Relaxed point defects in MgSnCu2Se4 (I-42m)

Each is one defect in a periodic cell, named by the atoms that it adds and removes. Nearby atoms may have rearranged, and its site needn't be the most stable one. Unless it was free, the lattice is the bulk crystal's, which may come from another functional.

Cu in place of one Se atom (Cu13Mg6Se23Sn6, charge -1), relaxed in r2SCAN:
48
Lattice="2.8996 -8.6987 -5.7115 2.8996 8.6987 -5.7115 8.6987 -2.8996 5.7115" pbc="T T T"
Cu 5.755 -2.987 -8.55
Cu 8.835 -0.269 -8.496
Cu 5.49 3.02 -8.412
Se 7.162 -1.424 -7.359
Se 4.248 1.391 -7.294
Se 4.352 -4.414 -7.231
Mg 8.756 -2.848 -5.851
Sn 5.755 0.004 -5.679
Mg 8.674 2.861 -5.659
Sn 5.623 -5.998 -5.575
Mg 3.124 -8.489 -5.318
Se 7.288 -4.314 -4.411
Se 10.155 -1.429 -4.227
Se 4.358 4.37 -4.178
Se 13.083 -4.344 -4.093
Se 4.301 -1.471 -4.132
Se 7.206 1.441 -4.096
Cu 4.873 -6.739 -3.24
Cu 8.64 -5.778 -3.051
Cu 5.851 -2.965 -3.029
Cu 11.506 -2.959 -2.92
Cu 8.712 -0.035 -2.867
Cu 2.858 -0.007 -2.826
Cu 5.746 2.929 -2.82
Se 4.563 -4.683 -1.857
Se 6.979 -7.068 -1.822
Se 10.093 -4.422 -1.616
Se 7.218 -1.499 -1.616
Se 10.142 1.461 -1.586
Se 7.309 4.351 -1.631
Se 1.284 -1.217 -1.453
Se 4.307 1.455 -1.537
Se 10.389 -10.301 -1.446
Sn 8.695 -8.679 -0.238
Sn 2.911 -2.937 -0.248
Sn 8.703 -2.915 -0.059
Mg 11.585 -5.833 -0.025
Mg 5.802 0.002 -0.036
Mg 11.582 0.046 0.011
Sn 8.721 2.927 0
Se 10.081 -7.187 1.548
Se 7.253 -4.344 1.517
Se 4.423 -1.515 1.511
Se 10.146 -1.462 1.503
Se 7.272 1.423 1.557
Cu 8.71 -5.699 2.931
Cu 5.919 -2.856 2.903
Cu 8.705 -0.045 2.876

Cu in place of one Se atom (Cu13Mg6Se23Sn6, charge -3), loosely relaxed in r2SCAN:
48
Lattice="2.8996 -8.6987 -5.7115 2.8996 8.6987 -5.7115 8.6987 -2.8996 5.7115" pbc="T T T"
Cu 8.415 -0.29 -8.847
Cu 5.747 -2.915 -8.669
Cu 5.417 2.881 -8.462
Se 4.344 -4.303 -7.307
Se 7.172 -1.564 -7.251
Se 4.188 1.356 -7.185
Mg 8.854 -2.834 -5.798
Mg 2.929 -2.935 -5.707
Sn 5.795 -0.043 -5.679
Sn 5.694 -5.842 -5.562
Mg 3.359 -8.434 -5.012
Se 7.467 -4.253 -4.314
Se 13.037 -4.289 -4.159
Se 10.209 -1.371 -4.218
Se 7.247 1.467 -4.152
Se 4.37 4.4 -4.226
Se 4.321 -1.472 -4.08
Cu 4.69 -6.793 -3.368
Cu 5.915 -2.966 -3.005
Cu 8.613 -5.852 -2.92
Cu 11.492 -2.95 -2.899
Cu 8.721 -0.001 -2.871
Cu 5.773 2.962 -2.886
Cu 2.884 0.006 -2.769
Se 4.58 -4.751 -1.975
Se 6.927 -7.292 -1.889
Se 10.102 -4.438 -1.566
Se 7.224 -1.457 -1.582
Se 4.377 1.491 -1.557
Se 10.154 1.477 -1.564
Se 7.335 4.355 -1.639
Se 10.468 -10.349 -1.357
Se 1.22 -1.136 -1.438
Sn 2.896 -2.933 -0.385
Sn 8.752 -8.658 -0.279
Mg 5.821 -5.889 -0.093
Sn 8.708 -2.898 -0.032
Mg 5.723 -0.016 -0.003
Sn 8.689 2.911 0.039
Mg 11.564 0.051 0.057
Se 7.208 -4.351 1.476
Se 4.338 -1.559 1.509
Se 10.1 -7.179 1.571
Se 10.138 -1.455 1.55
Se 7.234 1.367 1.583
Cu 8.705 -5.657 2.919
Cu 5.946 -2.802 2.925
Cu 8.686 -0.046 2.948

Cu in place of one Se atom (Cu13Mg6Se23Sn6, charge -2, atomic moments summing to 0.6 μB), relaxed in r2SCAN:
48
Lattice="2.8996 -8.6987 -5.7115 2.8996 8.6987 -5.7115 8.6987 -2.8996 5.7115" pbc="T T T"
Cu 5.748 -2.974 -8.614
Cu 8.674 -0.291 -8.619
Cu 5.45 2.906 -8.502
Se 4.353 -4.376 -7.261
Se 7.153 -1.504 -7.307
Se 4.209 1.372 -7.239
Mg 8.811 -2.833 -5.828
Sn 5.763 -0.021 -5.679
Mg 8.677 2.851 -5.724
Sn 5.686 -5.927 -5.571
Mg 3.238 -8.381 -5.09
Se 7.368 -4.26 -4.369
Se 10.193 -1.393 -4.233
Se 4.38 4.39 -4.214
Se 13.063 -4.332 -4.124
Se 4.295 -1.469 -4.102
Se 7.228 1.444 -4.122
Cu 4.748 -6.813 -3.335
Cu 8.623 -5.802 -3.005
Cu 5.855 -2.972 -3.004
Cu 11.507 -2.959 -2.926
Cu 8.726 -0.024 -2.869
Cu 5.766 2.95 -2.855
Cu 2.855 0.004 -2.786
Se 6.931 -7.138 -1.866
Se 4.531 -4.726 -1.911
Se 10.095 -4.427 -1.6
Se 7.224 -1.487 -1.602
Se 4.356 1.472 -1.558
Se 10.155 1.472 -1.577
Se 7.327 4.348 -1.631
Se 10.443 -10.342 -1.389
Se 1.238 -1.14 -1.397
Sn 8.723 -8.663 -0.289
Sn 2.902 -2.919 -0.332
Mg 11.602 -5.837 -0.015
Sn 8.706 -2.91 -0.049
Mg 5.773 -0.008 -0.022
Mg 11.576 0.05 0.035
Sn 8.712 2.915 0.023
Se 10.072 -7.176 1.549
Se 7.242 -4.355 1.5
Se 4.394 -1.544 1.507
Se 10.142 -1.462 1.52
Se 7.257 1.399 1.574
Cu 5.948 -2.841 2.916
Cu 8.697 -0.059 2.911
Cu 8.731 -5.66 2.951

Cu in place of one Mg atom (Cu13Mg5Se24Sn6, charge -1), loosely relaxed in r2SCAN:
48
Lattice="2.8996 -8.6987 -5.7115 2.8996 8.6987 -5.7115 8.6987 -2.8996 5.7115" pbc="T T T"
Cu 5.764 -2.868 -8.582
Se 4.354 -4.356 -7.281
Se 7.248 -1.447 -7.279
Se 4.341 1.443 -7.274
Sn 5.742 -5.843 -5.686
Mg 8.696 -2.912 -5.721
Cu 14.483 -2.908 -5.702
Sn 5.792 -0.011 -5.71
Mg 2.903 2.914 -5.714
Se 4.256 -7.328 -4.217
Se 7.228 -4.361 -4.159
Se 13.127 -4.283 -4.212
Se 10.153 -1.452 -4.16
Se 4.331 -1.443 -4.134
Se 7.243 1.453 -4.148
Se 4.351 4.37 -4.15
Cu 5.77 -8.663 -2.9
Cu 2.913 -5.837 -2.888
Cu 8.683 -5.801 -2.857
Cu 5.787 -2.909 -2.854
Cu 11.636 -2.932 -2.903
Cu 8.702 0 -2.863
Cu 5.793 2.908 -2.853
Cu 2.849 -0.032 -2.817
Se 7.25 -7.271 -1.572
Se 4.323 -4.358 -1.572
Se 10.158 -4.349 -1.582
Se 7.251 -1.458 -1.564
Se 4.338 1.447 -1.559
Se 10.146 1.459 -1.566
Se 7.266 4.346 -1.565
Se 10.231 -10.229 -1.502
Se 1.362 -1.377 -1.492
Sn 8.744 -8.739 -0.034
Mg 5.801 -5.801 -0.021
Mg 11.598 -5.813 -0.005
Sn 2.871 -2.856 -0.027
Sn 8.712 -2.907 -0.003
Mg 5.802 0.007 0.006
Sn 8.744 2.938 0.034
Se 10.139 -7.248 1.567
Se 7.249 -4.347 1.554
Se 4.352 -1.45 1.567
Se 10.149 -1.447 1.562
Se 7.262 1.458 1.57
Cu 8.731 -5.77 2.872
Cu 5.83 -2.862 2.872
Cu 8.67 -0.03 2.879

Cu in place of one Sn atom (Cu13Mg6Se24Sn5, charge -3), relaxed in r2SCAN:
48
Lattice="2.8996 -8.6987 -5.7115 2.8996 8.6987 -5.7115 8.6987 -2.8996 5.7115" pbc="T T T"
Mg 5.797 -0.001 -11.342
Cu 5.865 -2.854 -8.507
Cu 8.651 -0.066 -8.515
Cu 5.719 2.888 -8.491
Se 4.346 -4.335 -7.282
Se 7.168 -1.366 -7.195
Se 4.443 1.367 -7.187
Mg 8.609 -2.806 -5.792
Mg 2.996 2.802 -5.782
Sn 5.797 -5.807 -5.716
Mg 2.988 -2.796 -5.675
Cu 5.8 -0.014 -5.696
Sn 11.59 0.016 -5.685
Mg 8.598 2.787 -5.658
Sn 5.805 5.762 -5.705
Se 7.245 -4.331 -4.161
Se 10.136 -1.456 -4.158
Se 4.417 -1.373 -4.23
Se 7.164 1.351 -4.231
Se 4.351 -7.216 -4.099
Se 13.032 -4.353 -4.082
Se 4.336 4.341 -4.145
Cu 8.683 -5.791 -2.869
Cu 5.729 -2.853 -2.921
Cu 2.942 -0.066 -2.906
Cu 8.645 0.039 -2.921
Cu 5.869 2.859 -2.941
Cu 8.684 5.787 -2.851
Cu 11.642 -2.811 -2.798
Cu 11.601 2.884 -2.832
Se 7.248 -7.257 -1.577
Se 4.366 -4.356 -1.56
Se 10.149 -4.343 -1.578
Se 7.26 -1.481 -1.607
Se 10.156 1.398 -1.553
Se 4.34 1.462 -1.613
Se 7.215 4.352 -1.552
Se 10.156 -10.161 -1.542
Se 1.439 -1.436 -1.521
Mg 5.805 -0.002 -0.082
Sn 8.688 -2.914 0.007
Sn 8.731 2.917 -0.02
Se 10.18 -7.211 1.539
Se 4.366 -1.43 1.531
Se 7.237 1.445 1.528
Se 7.22 -4.392 1.561
Se 10.155 -1.457 1.568
Cu 8.707 -0.002 2.849

Cu in place of one Sn atom (Cu13Mg6Se24Sn5, charge -2, atomic moments summing to 0.9 μB), relaxed in r2SCAN:
48
Lattice="2.8996 -8.6987 -5.7115 2.8996 8.6987 -5.7115 8.6987 -2.8996 5.7115" pbc="T T T"
Mg 5.799 0.002 -11.357
Cu 5.867 -2.848 -8.521
Cu 8.643 -0.063 -8.524
Cu 5.722 2.883 -8.501
Se 4.352 -4.339 -7.286
Se 7.144 -1.344 -7.206
Se 4.459 1.35 -7.209
Mg 8.603 -2.797 -5.772
Mg 2.999 2.797 -5.766
Sn 5.802 -5.8 -5.726
Mg 2.979 -2.814 -5.675
Cu 5.792 -0.006 -5.7
Mg 8.614 2.805 -5.657
Sn 5.804 5.777 -5.702
Se 7.234 -4.332 -4.162
Se 4.422 -1.378 -4.237
Se 10.145 -1.444 -4.152
Se 7.172 1.358 -4.231
Se 4.358 -7.209 -4.117
Se 13.024 -4.363 -4.109
Se 4.346 4.345 -4.137
Cu 8.678 -5.789 -2.871
Cu 5.725 -2.865 -2.911
Cu 2.946 -0.069 -2.9
Cu 8.647 0.036 -2.912
Cu 5.871 2.862 -2.928
Cu 8.688 5.782 -2.852
Cu 11.645 -2.82 -2.807
Cu 11.6 2.882 -2.831
Se 7.249 -7.257 -1.572
Se 4.355 -4.353 -1.551
Se 10.145 -4.345 -1.575
Se 7.254 -1.48 -1.595
Se 4.342 1.459 -1.605
Se 10.154 -10.157 -1.546
Se 1.444 -1.44 -1.527
Se 10.158 1.402 -1.549
Se 7.217 4.356 -1.546
Mg 5.799 -0.003 -0.064
Sn 8.697 -8.682 0.017
Sn 8.689 -2.914 0.002
Sn 8.715 2.903 -0.018
Se 10.173 -7.223 1.549
Se 7.238 1.446 1.537
Se 7.235 -4.38 1.564
Se 10.156 -1.471 1.563
Se 4.357 -1.433 1.551
Cu 8.712 -0.005 2.844

Mg in place of one Se atom (Cu12Mg7Se23Sn6, charge +2), loosely relaxed in r2SCAN:
48
Lattice="2.8996 -8.6987 -5.7115 2.8996 8.6987 -5.7115 8.6987 -2.8996 5.7115" pbc="T T T"
Cu 5.775 -2.951 -8.645
Cu 9.106 -0.327 -8.279
Cu 5.379 3.322 -8.258
Se 7.176 -1.327 -7.44
Se 4.416 1.372 -7.413
Se 4.455 -4.386 -7.219
Mg 2.982 -2.853 -5.835
Mg 8.676 -2.896 -5.836
Sn 11.595 -0.017 -5.718
Sn 5.769 5.757 -5.698
Sn 5.821 0.023 -5.619
Mg 8.744 2.948 -5.59
Sn 5.599 -5.988 -5.447
Se 13.051 -4.394 -4.262
Se 7.245 -4.316 -4.281
Se 4.36 -1.432 -4.154
Se 10.106 -1.444 -4.192
Se 7.242 1.5 -4.077
Se 4.36 4.303 -4.136
Mg 4.359 -7.173 -2.965
Cu 8.667 -5.724 -2.97
Cu 5.84 -2.916 -2.95
Cu 11.566 -2.949 -3.012
Cu 8.691 0.001 -2.858
Cu 3.009 0.118 -2.894
Cu 5.769 2.909 -2.755
Se 10.207 -9.999 -1.629
Se 7.244 -7.149 -1.582
Se 4.422 -4.391 -1.604
Se 10.159 -4.342 -1.636
Se 7.255 -1.473 -1.602
Se 1.62 -1.428 -1.634
Se 10.145 1.469 -1.582
Se 7.324 4.357 -1.593
Se 4.295 1.521 -1.46
Mg 10.936 5.113 -0.844
Sn 8.777 -2.855 -0.052
Mg 5.812 0.02 -0.094
Mg 11.628 0 -0.075
Sn 8.598 2.793 0.036
Se 10.112 -7.13 1.454
Se 4.436 -1.515 1.486
Se 10.21 -1.417 1.533
Se 7.344 -4.28 1.586
Se 7.192 1.397 1.602
Cu 8.841 0.097 2.806
Cu 8.743 -5.752 2.933
Cu 5.889 -2.856 2.904

Mg in place of one Se atom (Cu12Mg7Se23Sn6, charge -2), loosely relaxed in r2SCAN:
48
Lattice="2.8996 -8.6987 -5.7115 2.8996 8.6987 -5.7115 8.6987 -2.8996 5.7115" pbc="T T T"
Se 5.307 -0.523 -9.679
Cu 5.815 -2.705 -8.705
Cu 8.932 -0.515 -8.221
Cu 5.34 3.319 -7.847
Se 4.37 -4.231 -7.47
Se 7.298 -1.637 -7.059
Se 4.338 1.395 -7.005
Sn 5.451 -5.883 -5.665
Mg 8.655 2.82 -5.717
Mg 8.917 -3.04 -5.635
Mg 2.849 2.939 -5.569
Sn 5.696 5.896 -5.62
Sn 5.925 -0.065 -5.532
Se 7.099 -4.263 -4.365
Se 4.278 -1.446 -4.163
Se 10.301 -1.569 -4.093
Se 7.332 1.417 -3.986
Se 4.373 4.37 -4.048
Mg 3.934 -7.197 -3.473
Cu 8.409 -5.814 -3.078
Cu 11.814 -3.003 -2.883
Cu 5.748 -2.902 -2.919
Cu 2.885 0.073 -2.895
Cu 11.874 2.491 -2.87
Cu 8.91 5.578 -2.854
Cu 8.803 -0.162 -2.813
Cu 5.836 2.883 -2.715
Se 6.263 -6.93 -2.26
Se 9.995 -10 -1.681
Se 10.101 -4.468 -1.724
Se 1.467 -1.499 -1.689
Se 7.209 -1.52 -1.552
Se 10.19 1.353 -1.528
Se 4.251 1.503 -1.535
Se 7.411 4.238 -1.518
Se 4.338 -4.201 -1.388
Mg 10.918 5.307 -0.73
Sn 8.441 -8.444 -0.074
Mg 11.622 -5.828 -0.116
Sn 8.751 -2.97 -0.082
Mg 5.726 0.01 -0.067
Sn 8.915 2.935 0.359
Se 10.517 -7.532 1.468
Se 7.442 -4.576 1.504
Se 7.062 1.429 1.513
Se 4.462 -1.574 1.588
Se 10.033 -1.456 1.596
Cu 8.623 0.126 2.815

Mg in place of one Se atom (Cu12Mg7Se23Sn6, charge +1, atomic moments summing to 0.7 μB), loosely relaxed in r2SCAN:
48
Lattice="2.8996 -8.6987 -5.7115 2.8996 8.6987 -5.7115 8.6987 -2.8996 5.7115" pbc="T T T"
Cu 5.782 -2.959 -8.634
Cu 9.09 -0.382 -8.268
Cu 5.383 3.261 -8.227
Se 7.171 -1.362 -7.42
Se 4.367 1.358 -7.379
Se 4.421 -4.374 -7.246
Mg 2.96 -2.872 -5.805
Mg 8.703 -2.869 -5.846
Sn 5.782 5.769 -5.722
Sn 5.824 0.023 -5.633
Mg 8.721 2.945 -5.576
Sn 5.593 -5.983 -5.515
Se 7.253 -4.3 -4.349
Se 13.007 -4.426 -4.213
Se 10.109 -1.457 -4.185
Se 4.353 -1.438 -4.158
Se 4.35 4.309 -4.151
Se 7.234 1.49 -4.07
Cu 8.621 -5.735 -3.007
Cu 11.53 -2.962 -2.98
Cu 5.843 -2.937 -2.982
Mg 4.623 -6.968 -2.912
Cu 8.706 -0.004 -2.864
Cu 2.995 0.118 -2.921
Cu 5.78 2.947 -2.761
Se 7.102 -7.094 -1.659
Se 10.293 -10.043 -1.593
Se 4.457 -4.447 -1.637
Se 10.125 -4.386 -1.63
Se 7.243 -1.48 -1.612
Se 1.585 -1.342 -1.589
Se 10.145 1.485 -1.584
Se 7.343 4.366 -1.594
Se 4.313 1.52 -1.502
Mg 10.923 5.105 -0.753
Sn 8.755 -2.867 -0.061
Mg 5.79 0.004 -0.098
Mg 11.626 0.01 -0.084
Sn 8.69 -8.685 -0.032
Sn 8.581 2.781 0.042
Se 10.146 -7.118 1.522
Se 4.467 -1.521 1.513
Se 10.206 -1.419 1.492
Se 7.341 -4.299 1.573
Se 7.166 1.376 1.6
Cu 8.834 0.072 2.775
Cu 5.942 -2.846 2.929
Cu 8.771 -5.719 2.966

Mg in place of one Cu atom (Cu11Mg7Se24Sn6, charge +1), loosely relaxed in r2SCAN:
48
Lattice="2.8996 -8.6987 -5.7115 2.8996 8.6987 -5.7115 8.6987 -2.8996 5.7115" pbc="T T T"
Cu 5.783 -2.898 -8.579
Cu 8.713 -0.025 -8.528
Se 4.341 -4.357 -7.302
Se 7.241 -1.463 -7.284
Se 4.289 1.388 -7.201
Sn 5.835 -5.771 -5.759
Sn 11.561 -0.038 -5.759
Mg 8.706 -2.907 -5.711
Sn 5.84 -0.04 -5.66
Mg 8.743 2.884 -5.654
Sn 5.786 5.831 -5.659
Se 4.401 -7.316 -4.235
Se 13.052 -4.345 -4.161
Se 7.243 -4.353 -4.141
Se 4.339 -1.454 -4.141
Se 10.138 -1.433 -4.134
Se 7.251 1.455 -4.118
Se 4.356 4.349 -4.12
Mg 2.903 -5.803 -2.859
Cu 8.683 -5.806 -2.863
Cu 5.84 -2.864 -2.89
Cu 11.576 -2.92 -2.905
Cu 2.897 0.002 -2.859
Cu 8.688 5.793 -2.851
Cu 8.697 0.015 -2.834
Cu 5.804 2.901 -2.839
Cu 11.573 2.907 -2.82
Se 10.144 -10.146 -1.592
Se 7.236 -7.241 -1.567
Se 10.121 -4.34 -1.595
Se 1.479 -1.482 -1.593
Se 7.258 -1.442 -1.559
Se 4.35 1.441 -1.579
Se 7.254 4.347 -1.562
Se 4.423 -4.295 -1.492
Se 10.154 1.444 -1.546
Mg 11.613 -5.754 -0.066
Sn 8.698 -2.901 0.002
Mg 5.799 -0.001 -0.002
Sn 8.689 2.894 0.006
Mg 11.56 0.011 0.059
Se 10.092 -7.188 1.484
Se 7.262 -4.332 1.591
Se 10.128 -1.465 1.592
Se 4.356 -1.446 1.584
Se 7.237 1.458 1.567
Cu 8.685 0.009 2.834
Mg 8.679 -2.945 5.637

Sn in place of one Se atom (Cu12Mg6Se23Sn7, charge -2), loosely relaxed in r2SCAN:
48
Lattice="2.8996 -8.6987 -5.7115 2.8996 8.6987 -5.7115 8.6987 -2.8996 5.7115" pbc="T T T"
Cu 5.767 -2.913 -8.685
Cu 5.298 2.818 -8.552
Cu 8.742 -0.219 -8.328
Se 4.399 -4.307 -7.259
Se 7.164 -1.57 -7.224
Se 4.158 1.325 -7.165
Mg 8.863 -2.821 -5.794
Sn 5.875 -5.816 -5.665
Mg 2.971 -2.91 -5.662
Sn 5.793 -0.03 -5.66
Mg 14.397 -2.785 -5.641
Mg 2.873 2.965 -5.638
Se 7.489 -4.284 -4.28
Se 12.981 -4.335 -4.158
Se 7.289 1.488 -4.2
Se 4.376 4.437 -4.236
Se 10.178 -1.375 -4.148
Se 4.365 -1.454 -4.05
Sn 4.43 -7.219 -3.739
Cu 5.863 -3.059 -2.989
Cu 5.819 2.982 -2.979
Cu 8.688 -5.839 -2.885
Cu 11.467 -2.97 -2.884
Cu 2.897 0.038 -2.787
Cu 8.644 0.001 -2.826
Cu 11.544 3.102 -2.692
Se 4.452 -4.891 -2.137
Se 7.306 4.369 -1.657
Se 10.147 -10.105 -1.561
Se 7.281 -7.337 -1.606
Se 7.192 -1.515 -1.585
Se 4.437 1.516 -1.629
Se 10.129 1.469 -1.559
Se 10.12 -4.427 -1.514
Se 1.411 -1.282 -1.425
Mg 5.801 -5.832 -0.18
Sn 3.173 -2.937 -0.191
Sn 8.802 -8.576 0.049
Sn 8.698 -2.895 -0.001
Mg 5.764 0.018 -0.013
Sn 8.658 2.913 -0.015
Se 7.188 -4.365 1.468
Se 7.269 1.423 1.55
Se 10.13 -1.449 1.586
Se 4.386 -1.346 1.618
Se 10.098 -7.022 1.692
Cu 5.83 -2.859 2.778
Cu 8.741 0.032 2.908

Sn in place of one Se atom (Cu12Mg6Se23Sn7, charge -1, atomic moments summing to 0.7 μB), loosely relaxed in r2SCAN:
48
Lattice="2.8996 -8.6987 -5.7115 2.8996 8.6987 -5.7115 8.6987 -2.8996 5.7115" pbc="T T T"
Cu 5.784 -2.906 -8.681
Cu 5.293 2.894 -8.421
Cu 8.801 -0.204 -8.293
Se 4.408 -4.305 -7.278
Se 7.168 -1.532 -7.247
Se 4.151 1.327 -7.144
Mg 8.831 -2.844 -5.802
Sn 5.859 -5.81 -5.677
Mg 2.972 -2.907 -5.694
Mg 14.427 -2.884 -5.655
Sn 5.788 -0.03 -5.64
Mg 2.865 2.98 -5.626
Se 7.459 -4.29 -4.276
Se 12.976 -4.347 -4.153
Se 7.269 1.471 -4.164
Se 4.399 4.45 -4.245
Se 4.352 -1.469 -4.054
Se 10.161 -1.396 -4.15
Sn 4.385 -7.2 -3.725
Cu 5.853 -3.052 -2.98
Cu 5.815 2.995 -2.959
Cu 8.709 -5.821 -2.903
Cu 11.482 -2.959 -2.885
Cu 2.901 0.039 -2.8
Cu 8.645 -0.009 -2.819
Se 4.474 -4.866 -2.045
Se 7.314 4.384 -1.661
Se 7.327 -7.293 -1.563
Se 7.197 -1.521 -1.59
Se 4.421 1.521 -1.633
Se 10.13 1.459 -1.568
Se 10.207 -10.11 -1.549
Se 10.125 -4.416 -1.523
Se 1.396 -1.333 -1.507
Sn 3.131 -2.923 -0.221
Mg 5.815 -5.854 -0.094
Sn 8.782 -8.668 0.037
Sn 8.703 -2.891 -0.003
Mg 5.78 0.03 -0.045
Sn 8.661 2.909 -0.029
Se 7.174 -4.319 1.499
Se 7.265 1.424 1.535
Se 10.091 -7.106 1.614
Se 10.133 -1.448 1.582
Se 4.366 -1.332 1.58
Cu 5.827 -2.782 2.811
Cu 8.63 -5.655 2.925
Cu 8.75 0.048 2.878

Sn in place of one Cu atom (Cu11Mg6Se24Sn7, charge +3), relaxed in r2SCAN:
48
Lattice="2.8996 -8.6987 -5.7115 2.8996 8.6987 -5.7115 8.6987 -2.8996 5.7115" pbc="T T T"
Cu 5.776 -2.914 -8.586
Cu 8.754 -0.052 -8.481
Sn 5.802 2.886 -8.544
Se 4.326 -4.365 -7.325
Se 7.243 -1.486 -7.293
Se 4.221 1.316 -7.179
Sn 5.892 -5.69 -5.813
Mg 2.97 -2.823 -5.804
Sn 11.515 -0.133 -5.801
Mg 8.718 -2.919 -5.714
Sn 5.918 -0.089 -5.619
Mg 8.782 2.834 -5.625
Sn 5.711 5.879 -5.595
Se 4.456 -7.358 -4.249
Se 13.042 -4.367 -4.158
Se 7.274 -4.361 -4.126
Se 4.332 -1.431 -4.134
Se 10.106 -1.43 -4.117
Se 7.23 1.485 -4.1
Se 4.357 4.329 -4.096
Cu 8.729 -5.807 -2.873
Cu 11.534 -2.954 -2.935
Cu 5.875 -2.842 -2.939
Cu 2.882 0.007 -2.861
Cu 8.659 0.024 -2.839
Cu 5.798 2.898 -2.788
Cu 11.535 2.945 -2.787
Cu 8.71 5.794 -2.824
Se 10.176 -10.13 -1.623
Se 7.282 -7.226 -1.569
Se 10.126 -4.343 -1.582
Se 1.473 -1.461 -1.591
Se 7.239 -1.443 -1.561
Se 4.328 1.429 -1.579
Se 10.122 1.448 -1.556
Se 7.262 4.353 -1.566
Se 4.476 -4.223 -1.476
Mg 11.508 5.713 -0.096
Sn 8.696 -2.889 -0.011
Mg 5.801 0.016 -0.002
Sn 8.675 2.901 -0.003
Mg 11.507 0.077 0.082
Se 10.038 -7.156 1.473
Se 7.263 -4.324 1.574
Se 10.144 -1.478 1.571
Se 4.375 -1.443 1.593
Se 7.248 1.455 1.554
Cu 8.707 0.003 2.777

Sn in place of one Cu atom (Cu11Mg6Se24Sn7, charge +2, atomic moments summing to 0.8 μB), loosely relaxed in r2SCAN:
48
Lattice="2.8996 -8.6987 -5.7115 2.8996 8.6987 -5.7115 8.6987 -2.8996 5.7115" pbc="T T T"
Cu 5.776 -2.906 -8.587
Sn 5.798 2.881 -8.557
Cu 8.725 -0.058 -8.493
Se 4.334 -4.365 -7.32
Se 7.226 -1.474 -7.283
Se 4.161 1.269 -7.109
Sn 5.88 -5.747 -5.816
Sn 11.514 -0.057 -5.797
Mg 8.707 -2.909 -5.712
Sn 5.859 -0.081 -5.618
Mg 8.775 2.862 -5.598
Sn 5.771 5.875 -5.606
Se 4.499 -7.426 -4.33
Se 13.051 -4.353 -4.169
Se 7.248 -4.364 -4.148
Se 4.328 -1.476 -4.126
Se 10.129 -1.426 -4.135
Se 7.238 1.459 -4.105
Se 4.37 4.349 -4.106
Cu 8.68 -5.828 -2.883
Cu 11.536 -2.96 -2.933
Cu 5.888 -2.838 -2.913
Cu 2.908 0 -2.858
Cu 8.7 0.029 -2.841
Cu 5.817 2.911 -2.819
Cu 11.537 2.935 -2.787
Cu 8.706 5.805 -2.822
Se 10.157 -10.114 -1.601
Se 7.212 -7.221 -1.579
Se 10.089 -4.355 -1.611
Se 1.499 -1.491 -1.604
Se 7.274 -1.424 -1.56
Se 4.369 1.433 -1.603
Se 7.262 4.36 -1.562
Se 10.145 1.448 -1.532
Se 4.539 -4.186 -1.404
Mg 11.638 -5.724 -0.111
Mg 11.537 5.712 -0.129
Sn 8.702 -2.893 -0.004
Mg 5.805 0.006 -0.007
Sn 8.673 2.9 0.005
Mg 11.521 0.048 0.11
Se 9.989 -7.089 1.409
Se 7.267 -4.305 1.603
Se 10.13 -1.486 1.604
Se 4.387 -1.43 1.608
Se 7.239 1.455 1.559
Cu 8.697 0.009 2.797
